Relaxed structures: amorphous Zr51Ti49 oxide

A learned potential made each cell by melting and quenching, and DFT then relaxed it at 0 K.

A cell of the glass, with its volume free (O66Ti16Zr17), relaxed in r2SCAN+rVV10:
99
Lattice="10.4845 0 0 0 10.4845 0 0 0 10.4845" pbc="T T T"
Ti 6.57 4.906 0.049
O 7.907 6.219 0.129
Zr 3.747 6.378 0.106
Ti 0.911 8.663 0.13
O 9.495 8.214 0.33
O 1.625 7.011 0.354
Ti 8.792 10.081 0.722
Ti 6.87 1.963 0.812
O 7.125 8.984 0.883
O 4.095 8.345 1.058
O 5.103 2.734 1.215
O 0.425 3.243 1.306
O 5.538 5.61 1.317
O 5.707 0.45 1.371
O 2.813 1.64 1.369
O 7.425 3.686 1.547
Zr 0.977 5.317 1.515
Zr 8.141 7.17 1.941
O 1.39 9.147 1.877
O 8.095 1.051 2.076
O 2.967 6.248 2.107
O 9.813 6.16 2.257
Ti 1.392 2.312 2.481
Ti 4.257 1.362 2.624
O 8.871 9.148 2.612
O 0.179 0.844 2.804
O 2.285 4.055 2.763
Zr 3.114 8.405 2.871
Zr 6.661 9.99 2.917
Ti 6.596 4.117 3.153
O 6.543 8.023 3.178
O 4.534 10.03 3.312
O 7.362 5.723 3.403
O 5.651 2.155 3.636
Ti 3.308 5.273 3.7
O 1.208 7.326 3.652
Zr 0.19 9.341 3.657
O 2.917 1.641 3.875
Zr 9.228 1.714 4.031
O 0.4 2.932 4.15
O 5.029 4.77 4.07
O 3.954 7.108 4.194
O 7.706 3.229 4.423
O 2.109 9.596 4.37
O 7.386 0.477 4.623
Zr 5.955 6.849 4.737
O 9.78 0.119 5.091
O 2.133 5.071 5.185
Ti 0.488 6.728 5.166
O 9.734 8.1 5.236
Ti 6.358 1.862 5.43
O 9.991 5.151 5.366
Zr 2.736 0.496 5.647
Ti 0.703 3.462 5.912
O 6.685 8.5 5.903
O 4.712 1.276 5.979
O 7.175 5.877 6.066
O 9.471 2.771 6.319
Ti 8.439 4.607 6.28
O 1.706 7.294 6.425
Zr 8.448 9.475 6.4
O 1.627 2 6.465
O 4.782 6.783 6.596
O 6.978 3.183 6.885
O 4.291 4.161 6.885
O 7.013 0.728 7.008
Zr 3.046 5.736 7.005
O 1.234 9.999 6.98
O 3.646 9.609 7.072
O 1.358 4.446 7.633
Zr 6.316 7.324 7.803
O 8.362 7.867 7.801
Zr 5.109 0.249 7.884
O 9.297 0.231 7.856
O 9.087 5.064 7.855
Ti 2.066 8.55 7.851
Ti 5.577 3.891 8.04
Zr 8.244 1.979 8.254
Zr 0.717 0.681 8.599
O 4.86 2.212 8.606
O 6.614 5.416 8.567
O 2.993 6.929 8.637
O 6.26 9.268 8.625
O 0.44 7.908 8.69
O 10.049 2.501 8.965
Zr 9.387 6.689 9.13
O 1.999 2.15 9.221
Ti 0.879 3.814 9.293
O 2.012 9.643 9.424
O 7.05 3.108 9.658
O 4.7 4.542 9.68
O 5.326 7.354 9.68
O 4.41 0.036 9.77
O 7.781 0.783 10.059
O 10.449 5.182 10.112
Zr 3.66 2.72 10.228
O 10.356 0.038 10.42
O 2.404 4.44 10.417
Ti 5.422 9.162 10.424

A cell of the glass, with its volume free (O66Ti16Zr17), relaxed in r2SCAN+rVV10:
99
Lattice="10.6633 0 0 0 10.6633 0 0 0 10.6633" pbc="T T T"
Zr 1.911 1.122 0.057
O 3.614 10.485 0.096
Ti 9.248 8.099 0.196
O 8.155 1.873 0.363
Ti 3.179 4.101 0.468
O 6.028 0.446 0.562
Zr 9.738 3.32 0.734
O 2.754 6.218 0.657
O 6.124 6.218 0.726
O 5.155 3.163 0.914
O 7.622 4.116 1.093
O 8.806 6.5 1.147
O 7.52 8.724 1.143
Zr 7.908 0.073 1.304
O 4.406 8.014 1.384
O 2.452 2.598 1.531
O 10.425 8.329 1.832
O 1.688 10.619 1.783
O 0.024 4.824 1.88
Zr 3.682 9.925 2.121
Ti 6.266 7.788 2.196
O 3.724 4.596 2.302
Zr 6 4.57 2.316
O 9.689 0.044 2.433
Ti 10.185 6.557 2.453
O 9.671 2.8 2.789
Zr 3.351 6.641 2.756
Ti 0.508 9.781 2.959
O 3.821 0.944 3.21
Ti 3.39 2.68 3.168
O 5.482 6.362 3.152
O 2.458 8.64 3.199
O 5.449 9.25 3.17
O 7.415 0.473 3.263
O 1.309 6.303 3.278
O 7.557 7.836 3.658
O 5.173 3.204 3.827
O 7.324 4.57 3.907
Zr 0.206 4.25 3.951
O 9.447 5.914 3.954
Zr 9.2 1.345 4.093
O 1.974 3.122 4.251
O 0.486 0.504 4.355
O 0.107 8.645 4.547
Zr 6.886 9.574 4.599
O 3.44 6.588 4.738
Ti 6.406 3.496 5.15
Zr 1.755 7.448 5.125
Zr 7.699 6.318 5.214
O 10.265 2.809 5.282
O 7.681 2.159 5.379
O 8.662 10.282 5.483
O 0.723 5.581 5.626
O 5.77 0.135 5.82
O 3.171 1.371 5.93
Zr 1.188 1.679 5.882
O 6.143 5.219 6.042
O 6.654 8.077 6.122
O 2.863 9.138 6.066
Ti 9.966 9.167 6.257
Ti 4.011 10.561 6.311
O 9.094 7.453 6.377
O 8.846 5.059 6.553
O 5.814 2.897 6.865
Ti 10.283 5.991 6.99
O 0.802 7.856 7.023
O 0.481 10.529 7.014
Zr 7.067 1.309 7.241
O 3.329 4.197 7.31
O 1.022 2.485 7.722
Zr 5.221 4.639 7.841
O 9.122 9.354 8.007
Zr 7.015 8.253 8.124
Zr 2.033 9.16 8.074
O 3.778 10.383 8.126
O 8.844 1.413 8.164
O 6.613 10.217 8.193
O 0.958 5.419 8.265
O 5.712 6.589 8.41
Ti 2.041 3.711 8.464
Ti 9.929 0.149 8.854
O 5.845 1.68 9.035
O 2.77 7.54 9.079
O 6.706 4.145 9.331
O 1.113 10.323 9.432
O 8.184 7.201 9.486
O 2.99 2.572 9.709
O 4.122 4.95 9.693
O 5.554 8.72 9.687
Ti 5.215 10.572 9.657
Ti 1.469 6.294 9.847
O 9.332 4.65 9.909
O 0.16 7.45 10.047
Zr 4.546 6.974 10.165
O 1.475 4.379 10.337
Ti 7.805 5.453 10.311
O 9.216 9.979 10.441
O 0.046 1.813 10.486
Ti 6.51 2.621 10.499

A cell of the glass, with its volume free (O66Ti16Zr17), relaxed in r2SCAN+rVV10:
99
Lattice="10.5246 0 0 0 10.5246 0 0 0 10.5246" pbc="T T T"
O 9.009 8.524 0.069
O 10.451 1.155 0.235
Ti 0.688 2.742 0.226
O 7.919 2.925 0.355
Ti 8.795 4.439 0.409
O 1.374 9.451 0.454
Ti 3.307 6.793 0.811
Ti 0.213 7.959 0.892
O 4.578 2.521 1.073
Zr 6.504 1.705 1.169
Ti 7.852 7.461 1.237
O 4.42 5.366 1.322
O 1.957 2.066 1.486
O 10.374 4.081 1.451
O 7.25 5.701 1.488
O 4.41 8.193 1.469
O 4.867 0.111 1.607
O 1.659 6.75 1.594
Ti 0.776 0.277 1.704
O 9.558 6.717 1.741
O 10.134 9.429 2.213
Ti 3.503 1.401 2.263
O 6.571 3.357 2.545
O 7.34 8.639 2.571
Ti 5.76 5.119 2.731
O 2.336 10.474 2.796
O 10.154 1.291 2.944
O 7.107 0.96 2.988
Zr 0.524 5.425 2.988
Zr 5.218 8.833 3.268
Zr 8.7 10.299 3.426
O 4.465 4.087 3.633
O 5.417 6.772 3.603
O 0.484 7.357 3.8
O 3.461 1.952 3.978
O 2.249 5.641 4.042
O 0.999 3.592 4.112
O 9.441 5.319 4.26
O 3.379 8.502 4.279
O 4.796 10.515 4.298
Zr 6.127 2.645 4.402
Ti 0.024 2.122 4.616
O 6.513 4.796 4.615
Ti 2.868 10.389 4.703
Ti 9.483 7.309 4.849
Zr 3.01 3.95 4.97
O 9.063 9.049 4.985
O 9.174 0.815 5.136
O 1.323 1.078 5.148
O 8.038 3.033 5.203
Zr 2.061 7.327 5.315
O 5.888 8.553 5.447
O 7.808 6.718 5.499
O 1.443 9.32 5.495
Ti 8.251 4.877 5.654
Zr 5.683 6.509 5.725
O 6.632 0.978 5.878
O 3.636 5.92 5.994
O 4.924 3.094 6.09
O 0.066 7.12 6.229
Ti 5.543 10.104 6.367
O 3.749 0.18 6.531
Zr 10.514 10.34 6.526
Ti 8.199 1.766 6.73
O 10.123 2.3 6.662
O 2.252 3.013 6.725
O 9.452 4.922 7.104
O 6.69 5.131 7.096
O 2.49 7.879 7.377
O 8.708 0.243 7.691
Ti 5.673 3.557 7.72
Zr 0.609 3.75 7.788
O 1.381 5.571 7.784
O 5.118 6.997 7.8
O 7.325 2.71 7.928
O 1.371 0.396 7.954
Zr 3.101 1.53 7.958
O 8.074 7.654 8.02
O 4.047 4.566 8.098
Ti 3.31 6.32 8.148
O 10.405 8.9 8.064
O 6.007 9.705 8.111
Zr 10.025 6.799 8.194
O 4.766 2.297 8.866
Zr 6.71 6.311 8.895
Zr 1.851 9.107 8.947
Zr 7.964 9.445 9.016
O 2.052 2.882 9.395
O 3.467 10.469 9.397
O 10.093 3.687 9.553
O 5.964 4.569 9.641
O 8.633 5.816 9.675
O 3.528 7.88 9.712
O 0.724 7.318 9.76
O 2.857 5.579 9.941
Zr 4.088 3.96 10.15
O 6.54 7.893 10.273
Zr 4.964 9.473 10.338
O 6.841 0.074 10.42

A cell of the glass, with its volume free (O66Ti16Zr17), relaxed in r2SCAN+rVV10:
99
Lattice="10.4462 0 0 0 10.4462 0 0 0 10.4462" pbc="T T T"
O 9.261 4.528 0.199
O 1.457 5.032 0.296
O 8.385 9.117 0.549
O 1.936 8.818 0.58
Zr 4.602 1.59 0.716
O 5.864 3.155 0.784
Ti 0.032 9.032 0.819
Ti 7.123 7.813 0.931
Zr 7.295 4.488 1.028
O 8.504 1.671 1.141
Ti 1.957 3.429 1.134
O 6.223 0.382 1.216
Zr 10.324 6.069 1.309
O 3.714 6.984 1.345
Ti 10.188 1.456 1.374
O 4.06 9.574 1.769
O 2.844 1.937 1.997
O 8.435 6.398 2.049
O 6.023 5.904 2.084
O 0.341 2.97 2.334
O 0.454 7.891 2.306
Ti 2.693 8.457 2.257
O 10.202 10.314 2.337
O 3.162 4.398 2.367
Ti 4.273 5.869 2.723
O 6.628 8.497 2.673
O 7.876 3.785 2.828
O 5.043 1.678 2.947
Ti 5.67 10.084 2.994
O 0.613 5.433 3.129
Ti 3.633 2.847 3.499
O 1.983 9.633 3.5
O 2.829 6.97 3.556
Zr 7.201 6.782 3.806
O 5.144 3.954 3.907
Zr 6.756 2.531 4.093
Zr 9.784 4.005 4.067
Zr 10.426 9.157 4.112
O 6.718 0.464 4.292
O 8.98 7.721 4.33
O 4.444 9.443 4.32
O 5.128 6.446 4.437
O 8.715 2.406 4.703
Ti 1.77 5.993 4.742
O 8.159 5.348 4.919
O 9.06 10.384 4.923
O 3.221 1.794 4.998
O 2.844 4.318 4.987
Ti 2.783 10.4 4.953
O 0.605 2.728 5.201
O 0.855 7.599 5.374
O 0.951 0.166 5.472
O 6.747 8.151 5.478
O 0.271 5.171 5.579
Ti 9.899 1.367 5.855
Zr 4.795 4.78 5.876
O 6.294 3.218 6.037
Zr 4.752 8.103 6.011
Zr 9.345 6.634 6.093
O 3.064 6.567 6.239
O 2.957 9.224 6.285
Zr 7.573 9.87 6.277
Zr 2.095 2.929 6.642
O 5.541 10.243 6.688
O 9.276 8.694 6.815
O 8.229 1.304 6.858
O 5.552 6.311 6.96
O 3.774 4 7.443
O 8.96 4.014 7.377
Zr 1.739 7.826 7.362
O 2.964 1.3 7.614
Ti 7.546 2.974 7.577
O 0.456 1.8 7.69
O 7.95 6.779 7.826
O 0.021 6.867 7.842
Ti 4.464 0.218 8.106
O 1.342 4.218 8.101
O 4.334 8.705 8.174
O 1.217 9.556 8.315
O 7.803 9.58 8.499
O 6.521 4.199 8.626
Ti 8.993 8.05 8.573
Ti 6.325 5.946 8.653
Ti 1.532 0.678 8.981
O 2.439 6.977 9.05
Zr 10.09 3.535 9.053
O 5.701 1.082 9.187
O 8.346 2.261 9.16
Zr 3.023 4.973 9.15
O 4.708 6.095 9.529
O 3.316 0.207 9.801
Zr 7.557 0.483 10.101
Zr 3.828 8.219 10.08
O 7.298 6.301 10.249
O 10.076 7.508 10.247
O 0 0.173 10.256
O 0.863 2.351 10.333
O 3.323 3.252 10.274
O 5.831 8.479 10.402
